Relaxed surfaces of Zr5O2 (C2/c)

Miller indices refer to the conventional cell with roughly a = 14.3 Å, b = 5.7 Å, c = 6.1 Å, beta = 105.0°. A slab's termination, or an adsorbate's site, needn't be the most stable one. Unless it was free, the lattice is the bulk crystal's, which may come from another functional.

A (22-1) slab (12 O and 30 Zr atoms), relaxed in r2SCAN:
42
Lattice="7.6727 0 0 -2.6838 12.5519 0 0 0 22.4316" pbc="T T F"
O -0.291 9.347 7.805
Zr 1.21 10.571 8.52
O 4.148 0.287 8.561
Zr -0.185 3.018 8.608
Zr 5.311 5.541 8.638
O 3.454 10.388 8.557
Zr 1.944 0.529 8.714
Zr 3.223 8.092 8.741
Zr -1.972 10.093 8.776
Zr 0.163 7.65 8.926
Zr 6.386 0.046 8.998
Zr 4.435 2.514 9.007
Zr 2.365 4.954 8.998
O 0.287 1.286 9.953
O 5.93 3.823 9.977
Zr 4.014 0.161 11.029
Zr 1.838 2.653 10.993
Zr -0.206 5.141 10.966
Zr 5.447 7.727 10.954
Zr 3.34 10.164 10.986
O 2.062 4.946 11.241
O 0.07 7.361 11.191
Zr 6.464 2.143 11.446
Zr 0.294 9.654 11.439
Zr -1.883 12.146 11.403
Zr 4.357 4.58 11.477
Zr 2.337 7.166 11.466
O 3.874 8.484 12.455
O 1.844 11.021 12.479
Zr -0.234 7.353 13.434
Zr 5.369 9.793 13.424
Zr 3.418 12.261 13.434
Zr 1.968 4.657 13.505
Zr 4.103 2.214 13.655
Zr 6.581 4.215 13.691
Zr 0.187 11.778 13.718
Zr 4.493 6.766 13.794
Zr 2.317 9.289 13.823
Zr 0.921 1.737 13.912
O 6.351 1.92 13.874
O -2.016 12.02 13.871
O 2.423 2.961 14.627

A (22-1) slab with H added as an adsorbate (1 H, 12 O and 30 Zr atoms), relaxed in r2SCAN with the first 27 atoms held:
43
Lattice="7.6727 0 0 -2.6838 12.5519 0 0 0 22.4316" pbc="T T F"
O -0.291 9.347 6.555
O 4.148 0.287 7.311
O 3.454 10.388 7.307
Zr 1.21 10.571 7.27
Zr -0.185 3.018 7.358
Zr 5.311 5.541 7.388
Zr 1.944 0.529 7.464
Zr 3.223 8.092 7.491
Zr -1.972 10.093 7.526
Zr 6.386 0.046 7.748
Zr 2.365 4.954 7.748
Zr 0.163 7.65 7.676
Zr 4.435 2.514 7.757
O 0.287 1.286 8.703
O 5.93 3.823 8.727
Zr 1.838 2.653 9.743
Zr -0.206 5.141 9.716
Zr 5.447 7.727 9.704
Zr 3.34 10.164 9.736
Zr 4.014 0.161 9.779
O 0.07 7.361 9.941
O 2.062 4.946 9.991
Zr 6.464 2.143 10.196
Zr 4.357 4.58 10.227
Zr 2.337 7.166 10.216
Zr 0.294 9.654 10.189
Zr -1.883 12.146 10.153
O 3.864 8.477 11.22
O 1.843 11.018 11.227
Zr -0.199 7.334 12.177
Zr 5.377 9.792 12.178
Zr 3.423 12.258 12.177
Zr 1.973 4.643 12.255
Zr 4.104 2.215 12.409
Zr 6.566 4.211 12.485
Zr 4.461 6.781 12.538
Zr 0.19 11.776 12.461
O 6.364 1.938 12.6
Zr 2.307 9.288 12.59
O -2.017 12.019 12.619
Zr 0.928 1.732 12.664
O 2.428 2.956 13.385
H 6.239 6.068 13.408

A (22-1) slab with H added as an adsorbate (1 H, 12 O and 30 Zr atoms), relaxed in r2SCAN with the first 27 atoms held:
43
Lattice="7.6727 0 0 -2.6838 12.5519 0 0 0 22.4316" pbc="T T F"
O -0.291 9.347 6.555
O 4.148 0.287 7.311
O 3.454 10.388 7.307
Zr 1.21 10.571 7.27
Zr -0.185 3.018 7.358
Zr 5.311 5.541 7.388
Zr 1.944 0.529 7.464
Zr 3.223 8.092 7.491
Zr -1.972 10.093 7.526
Zr 6.386 0.046 7.748
Zr 2.365 4.954 7.748
Zr 0.163 7.65 7.676
Zr 4.435 2.514 7.757
O 0.287 1.286 8.703
O 5.93 3.823 8.727
Zr 1.838 2.653 9.743
Zr -0.206 5.141 9.716
Zr 5.447 7.727 9.704
Zr 3.34 10.164 9.736
Zr 4.014 0.161 9.779
O 0.07 7.361 9.941
O 2.062 4.946 9.991
Zr 6.464 2.143 10.196
Zr 4.357 4.58 10.227
Zr 2.337 7.166 10.216
Zr 0.294 9.654 10.189
Zr -1.883 12.146 10.153
O 3.883 8.487 11.226
O 1.845 11.021 11.227
Zr -0.252 7.338 12.188
Zr 5.362 9.801 12.239
Zr 3.413 12.265 12.175
Zr 1.953 4.64 12.255
Zr 4.097 2.214 12.412
Zr 6.58 4.211 12.441
Zr 4.465 6.75 12.529
Zr 0.185 11.779 12.46
O 6.344 1.924 12.623
Zr 2.291 9.287 12.566
O -2.027 12.009 12.616
Zr 0.917 1.724 12.664
H 5.851 8.096 13.335
O 2.414 2.955 13.382
